Relaxed structures: R-3m Sb(0001) on Fm-3m PbF2(111)

1 cell of Sb(0001) on 1 of PbF2(111), with [2-1-10] along [10-1]; the film is strained by −3.8% and −3.8% in the plane and +5.2% along its normal. The learned potential PET-MAD placed the film on the substrate, for up to three pairs of terminations. DFT then relaxed up to 6 Å on each side of the interface, with the rest of the substrate held and the rest of the film rigid, and the same atoms of each slab alone.

The interface (12 F, 6 Pb and 8 Sb atoms), relaxed in r2SCAN+rVV10:
26
Lattice="4.1675 0 0 -2.0838 3.6092 0 0 0 48" pbc="T T F"
F -0.001 0.006 6.739
Pb 2.077 1.208 7.402
F -0.001 2.412 8.329
F 2.085 1.206 9.864
Pb -0.003 2.409 10.789
F 0 0 11.659
F 0 2.406 13.361
Pb 0 0 14.211
F 2.084 1.203 15.062
F 0 0 16.764
Pb 2.084 1.203 17.614
F 0 2.406 18.465
F 2.084 1.203 20.166
Pb 0 2.405 21.02
F -2.083 3.608 21.941
F 0.001 2.4 23.485
Pb 2.084 3.604 24.387
F 2.086 1.196 25.06
Sb 0.005 2.392 27.53
Sb 2.086 3.596 29.102
Sb 2.057 1.207 31.605
Sb -0.033 2.413 33.18
Sb 4.134 0.007 35.56
Sb 2.05 1.208 37.139
Sb -0.039 2.416 39.593
Sb 4.129 0.008 41.175

The slab of Fm-3m PbF2(111) alone (12 F and 6 Pb atoms), relaxed in r2SCAN+rVV10:
18
Lattice="4.1675 0 0 -2.0838 3.6092 0 0 0 32" pbc="T T F"
F -0.001 0.006 6.829
Pb 2.077 1.208 7.492
F -0.001 2.412 8.418
F 2.085 1.206 9.953
Pb -0.003 2.409 10.879
F 0 0 11.749
F 0 2.406 13.45
Pb 0 0 14.301
F 2.084 1.203 15.152
F 0 0 16.853
Pb 2.084 1.203 17.704
F 0 2.406 18.554
F 2.084 1.203 20.256
Pb -0.002 2.405 21.116
F 2.082 3.608 22.042
F -0.002 2.404 23.57
Pb 2.082 3.609 24.479
F 2.084 1.203 25.128

The strained slab of R-3m Sb(0001) alone (8 Sb atoms), relaxed in r2SCAN+rVV10:
8
Lattice="4.1675 0 0 -2.0838 3.6092 0 0 0 26.88" pbc="T T F"
Sb -0.002 2.392 6.639
Sb 2.083 3.594 8.222
Sb 2.085 1.187 10.672
Sb 0 2.387 12.246
Sb 2.083 3.59 14.626
Sb 2.083 1.182 16.205
Sb -0.006 2.39 18.658
Sb 2.078 3.591 20.241
